Relaxed structures: Fd-3m Si(100) on R-3m B6O(10-11)

5 cells of Si(100) on 3 of B6O(10-11), with [001] along [1-210]; the film is strained by −1.1% and −3.4% in the plane and +2.0% along its normal. The learned potential PET-MAD placed the film on the substrate, for up to three pairs of terminations. DFT then relaxed up to 6 Å on each side of the interface, with the rest of the substrate held and the rest of the film rigid, and the same atoms of each slab alone.

The interface (B144H10O24Si85), relaxed in r2SCAN+rVV10:
263
Lattice="-2.8132 4.5773 0 -9.7649 -9.1546 0 0 0 56" pbc="T T F"
O -11.926 -4.178 7.417
O -6.795 -4.178 7.417
O -4.478 0.4 7.417
B -9.835 -6.045 7.729
B -8.886 -2.31 7.722
B -3.755 -2.31 7.722
B -7.518 -1.468 7.729
B -2.387 -1.468 7.729
B -1.438 2.268 7.722
B -9.738 -7.734 8.135
B -11.298 -5.198 8.134
B -6.167 -5.198 8.134
B -7.421 -3.157 8.135
B -3.85 -0.62 8.134
B -5.104 1.421 8.135
B -7.118 -6.476 9.032
B -8.778 -6.448 9.021
B -9.718 -4.92 9.021
B -8.993 -3.427 9.032
B -3.862 -3.427 9.032
B -6.461 -1.87 9.021
B -4.801 -1.899 9.032
B -7.401 -0.343 9.021
B -2.271 -0.343 9.021
B -1.545 1.151 9.032
B -4.144 2.707 9.021
B -2.483 2.679 9.032
B -9.788 -7.677 9.906
B -11.271 -5.266 9.906
B -6.14 -5.266 9.906
B -7.471 -3.1 9.906
B -3.823 -0.689 9.906
B -5.154 1.477 9.906
B -9.775 -6.008 10.425
B -7.457 -1.43 10.425
B -2.327 -1.43 10.425
B -8.978 -2.364 10.462
B -3.848 -2.364 10.462
B -1.53 2.213 10.462
O -11.898 -4.16 10.673
O -6.768 -4.16 10.673
O -4.45 0.417 10.673
O -9.133 -5.613 11.715
O -6.816 -1.036 11.715
O -1.685 -1.036 11.715
B -9.72 -2.821 11.909
B -4.589 -2.82 11.909
B -2.272 1.757 11.909
B -11.259 -3.767 11.95
B -6.129 -3.767 11.95
B -3.811 0.811 11.95
B -8.424 -6.673 12.483
B -9.759 -4.502 12.483
B -6.107 -2.096 12.483
B -7.441 0.076 12.483
B -2.311 0.076 12.483
B -3.79 2.481 12.483
B -9.417 -7.896 13.369
B -6.906 -6.353 13.35
B -11.298 -4.835 13.369
B -6.168 -4.835 13.369
B -8.787 -3.292 13.35
B -7.1 -3.319 13.369
B -3.657 -3.292 13.35
B -4.589 -1.776 13.35
B -3.85 -0.258 13.369
B -4.783 1.258 13.369
B -1.34 1.285 13.35
B -2.272 2.802 13.35
B -8.446 -6.687 14.236
B -9.781 -4.515 14.236
B -6.129 -2.11 14.236
B -7.463 0.062 14.236
B -2.333 0.062 14.236
B -3.811 2.468 14.236
B -11.298 -3.791 14.811
B -6.168 -3.791 14.811
B -9.759 -2.844 14.769
B -4.628 -2.845 14.769
B -3.85 0.787 14.811
B -2.311 1.733 14.769
O -9.071 -5.575 15.005
O -6.754 -0.998 15.005
O -1.624 -0.998 15.005
O -9.133 -2.46 16.065
O -4.003 -2.46 16.065
O -1.685 2.117 16.065
B -8.446 -5.191 16.3
B -12.037 -4.245 16.259
B -6.906 -4.245 16.259
B -6.129 -0.613 16.3
B -0.998 -0.613 16.3
B -4.589 0.333 16.259
B -6.946 -5.926 16.833
B -8.424 -3.52 16.833
B -4.628 -1.348 16.833
B -6.107 1.057 16.833
B -0.976 1.057 16.833
B -2.311 3.229 16.833
B -9.224 -7.777 17.7
B -8.485 -6.26 17.72
B -11.105 -4.716 17.7
B -9.417 -4.743 17.72
B -5.974 -4.716 17.7
B -6.906 -3.2 17.7
B -6.168 -1.682 17.72
B -7.1 -0.166 17.72
B -1.969 -0.166 17.72
B -3.657 -0.139 17.7
B -4.589 1.377 17.7
B -3.85 2.895 17.72
B -6.967 -5.939 18.587
B -8.446 -3.534 18.587
B -4.65 -1.362 18.587
B -6.129 1.044 18.587
B -0.998 1.044 18.587
B -2.333 3.215 18.587
B -12.076 -4.269 19.119
B -6.946 -4.269 19.119
B -4.628 0.309 19.119
B -8.485 -5.215 19.161
B -6.168 -0.637 19.161
B -1.037 -0.637 19.161
O -9.071 -2.422 19.355
O -3.941 -2.422 19.355
O -1.624 2.155 19.355
O -11.46 -3.867 20.409
O -6.301 -3.906 20.409
O -4.009 0.706 20.409
B -9.228 -5.668 20.602
B -8.432 -2.042 20.636
B -3.315 -2.033 20.638
B -6.911 -1.101 20.595
B -1.77 -1.086 20.633
B -10.771 -6.606 20.669
B -6.925 -2.789 21.149
B -9.262 -7.33 21.21
B -5.605 -4.971 21.199
B -10.762 -4.931 21.172
B -3.28 -0.35 21.168
B -4.665 1.797 21.195
B -9.223 -4.597 21.99
B -8.454 -3.119 22.009
B -5.966 -1.575 21.996
B -4.295 -1.576 21.995
B -8.276 -6.106 22.07
B -3.423 -3.1 22.067
B -9.391 -1.612 22.088
B -6.912 -0.069 22.054
B -1.764 -0.036 22.106
B -1.017 1.493 22.113
B -3.692 2.984 22.102
B -1.985 2.995 22.09
B -10.801 -4.861 22.926
B -6.899 -2.816 22.899
B -3.327 -0.333 22.905
B -9.222 -7.332 23.001
B -5.568 -5.015 22.984
B -4.742 1.741 22.956
B -9.278 -5.556 23.431
B -10.733 -6.549 23.503
B -8.409 -2.157 23.492
B -3.471 -1.95 23.478
B -1.873 -1.173 23.522
B -6.814 -1.145 23.506
O -4.122 0.62 23.648
O -6.253 -3.917 23.695
O -11.372 -3.804 23.692
Si -5.165 -0.877 24.777
Si -9.021 -3.673 24.92
Si -1.68 2.419 25.334
Si -6.771 -4.101 25.392
Si -3.975 3.092 25.367
Si -9.381 -1.626 26.429
Si -4.932 1.11 26.384
Si -10.272 -5.079 26.526
Si -5.708 -2.393 26.58
Si -1.334 0.464 26.625
Si -8.412 -5.649 27.834
Si -12.044 -4.542 27.95
Si -3.871 -2.925 27.862
Si -7.568 -1.924 27.892
Si -3.205 0.753 27.94
Si -7.992 -3.791 29.25
Si -2.712 2.658 29.249
Si -3.538 -1.083 29.302
Si -7.179 -0.108 29.303
Si -8.816 -7.367 29.353
Si -10.649 -6.973 30.674
Si -6.181 -4.227 30.674
Si -9.822 -3.311 30.674
Si -1.712 -1.48 30.674
Si -5.353 -0.565 30.674
Si -6.595 -6.058 32.059
Si -10.235 -5.142 32.059
Si -5.767 -2.396 32.059
Si -1.298 0.351 32.059
Si -4.939 1.266 32.059
Si -8.415 -5.6 33.444
Si -12.056 -4.684 33.444
Si -3.946 -2.853 33.444
Si -7.587 -1.938 33.444
Si -3.119 0.808 33.444
Si -8.829 -7.431 34.83
Si -8.001 -3.769 34.83
Si -3.533 -1.022 34.83
Si -7.173 -0.107 34.83
Si -2.705 2.639 34.83
Si -10.649 -6.973 36.215
Si -6.181 -4.227 36.215
Si -9.822 -3.311 36.215
Si -1.712 -1.48 36.215
Si -5.353 -0.565 36.215
Si -6.595 -6.058 37.6
Si -10.235 -5.142 37.6
Si -5.767 -2.396 37.6
Si -1.298 0.351 37.6
Si -4.939 1.266 37.6
Si -8.415 -5.6 38.985
Si -12.056 -4.684 38.985
Si -3.946 -2.853 38.985
Si -7.587 -1.938 38.985
Si -3.119 0.808 38.985
Si -8.829 -7.431 40.37
Si -8.001 -3.769 40.37
Si -3.533 -1.022 40.37
Si -7.173 -0.107 40.37
Si -2.705 2.639 40.37
Si -10.649 -6.973 41.755
Si -6.181 -4.227 41.755
Si -9.822 -3.311 41.755
Si -1.712 -1.48 41.755
Si -5.353 -0.565 41.755
Si -6.591 -6.057 43.136
Si -10.232 -5.141 43.136
Si -5.764 -2.395 43.136
Si -1.295 0.352 43.136
Si -4.936 1.267 43.136
Si -8.418 -5.624 44.518
Si -12.059 -4.709 44.518
Si -3.949 -2.878 44.518
Si -7.59 -1.962 44.518
Si -3.121 0.784 44.518
Si -8.833 -7.455 45.896
Si -8.006 -3.794 45.896
Si -3.537 -1.047 45.896
Si -7.178 -0.132 45.896
Si -2.709 2.615 45.896
Si -10.573 -6.675 47.214
Si -6.105 -3.929 47.214
Si -9.746 -3.014 47.214
Si -1.636 -1.183 47.214
Si -5.277 -0.267 47.214
H -6.575 -6.164 47.41
H -10.216 -5.248 47.41
H -5.747 -2.502 47.41
H -1.279 0.245 47.41
H -4.92 1.16 47.41
H -10.709 -7.182 48.602
H -6.241 -4.436 48.602
H -9.881 -3.52 48.602
H -5.413 -0.774 48.602
H -4.585 2.888 48.602

The strained slab of Fd-3m Si(100) alone (H10Si85), relaxed in r2SCAN+rVV10:
95
Lattice="-2.8132 4.5773 0 -9.7649 -9.1546 0 0 0 38.4" pbc="T T F"
Si -1.424 2.31 7.404
Si -6.727 -4.016 7.506
Si -4.448 -0.77 7.755
Si -8.886 -3.516 8.131
Si -3.558 2.855 8.184
Si -6.613 -5.944 8.871
Si -10.278 -5.231 8.891
Si -5.835 -2.302 8.877
Si -1.303 0.435 8.863
Si -4.978 1.169 8.914
Si -8.451 -5.702 10.302
Si -12.046 -4.615 10.292
Si -4.005 -2.878 10.273
Si -7.611 -1.864 10.319
Si -3.113 0.699 10.331
Si -8.035 -3.785 11.64
Si -2.727 2.634 11.649
Si -3.575 -1.088 11.715
Si -7.207 -0.088 11.734
Si -8.86 -7.445 11.761
Si -10.68 -6.984 13.083
Si -6.211 -4.238 13.083
Si -9.852 -3.322 13.083
Si -1.743 -1.492 13.083
Si -5.384 -0.576 13.083
Si -6.625 -6.069 14.468
Si -10.266 -5.153 14.468
Si -5.798 -2.407 14.468
Si -1.329 0.339 14.468
Si -4.97 1.255 14.468
Si -8.446 -5.611 15.853
Si -12.087 -4.696 15.853
Si -3.977 -2.865 15.853
Si -7.618 -1.949 15.853
Si -3.149 0.797 15.853
Si -8.86 -7.442 17.238
Si -8.032 -3.78 17.238
Si -3.563 -1.034 17.238
Si -7.204 -0.118 17.238
Si -2.736 2.628 17.238
Si -10.68 -6.984 18.624
Si -6.211 -4.238 18.624
Si -9.852 -3.322 18.624
Si -1.743 -1.492 18.624
Si -5.384 -0.576 18.624
Si -6.625 -6.069 20.009
Si -10.266 -5.153 20.009
Si -5.798 -2.407 20.009
Si -1.329 0.339 20.009
Si -4.97 1.255 20.009
Si -8.446 -5.611 21.394
Si -12.087 -4.696 21.394
Si -3.977 -2.865 21.394
Si -7.618 -1.949 21.394
Si -3.149 0.797 21.394
Si -8.86 -7.442 22.779
Si -8.032 -3.78 22.779
Si -3.563 -1.034 22.779
Si -7.204 -0.118 22.779
Si -2.736 2.628 22.779
Si -10.68 -6.984 24.165
Si -6.211 -4.238 24.165
Si -9.852 -3.322 24.165
Si -1.743 -1.492 24.165
Si -5.384 -0.576 24.165
Si -6.622 -6.068 25.545
Si -10.263 -5.152 25.545
Si -5.794 -2.406 25.545
Si -1.326 0.34 25.545
Si -4.966 1.256 25.545
Si -8.448 -5.636 26.927
Si -12.089 -4.72 26.927
Si -3.98 -2.889 26.927
Si -7.621 -1.974 26.927
Si -3.152 0.773 26.927
Si -8.864 -7.467 28.305
Si -8.036 -3.805 28.305
Si -3.568 -1.058 28.305
Si -7.209 -0.143 28.305
Si -2.74 2.603 28.305
Si -10.604 -6.687 29.623
Si -6.136 -3.94 29.623
Si -9.777 -3.025 29.623
Si -1.667 -1.194 29.623
Si -5.308 -0.279 29.623
H -6.606 -6.175 29.819
H -10.246 -5.259 29.819
H -5.778 -2.513 29.819
H -1.309 0.233 29.819
H -4.95 1.149 29.819
H -10.74 -7.193 31.011
H -6.271 -4.447 31.011
H -9.912 -3.531 31.011
H -5.444 -0.785 31.011
H -4.616 2.877 31.011
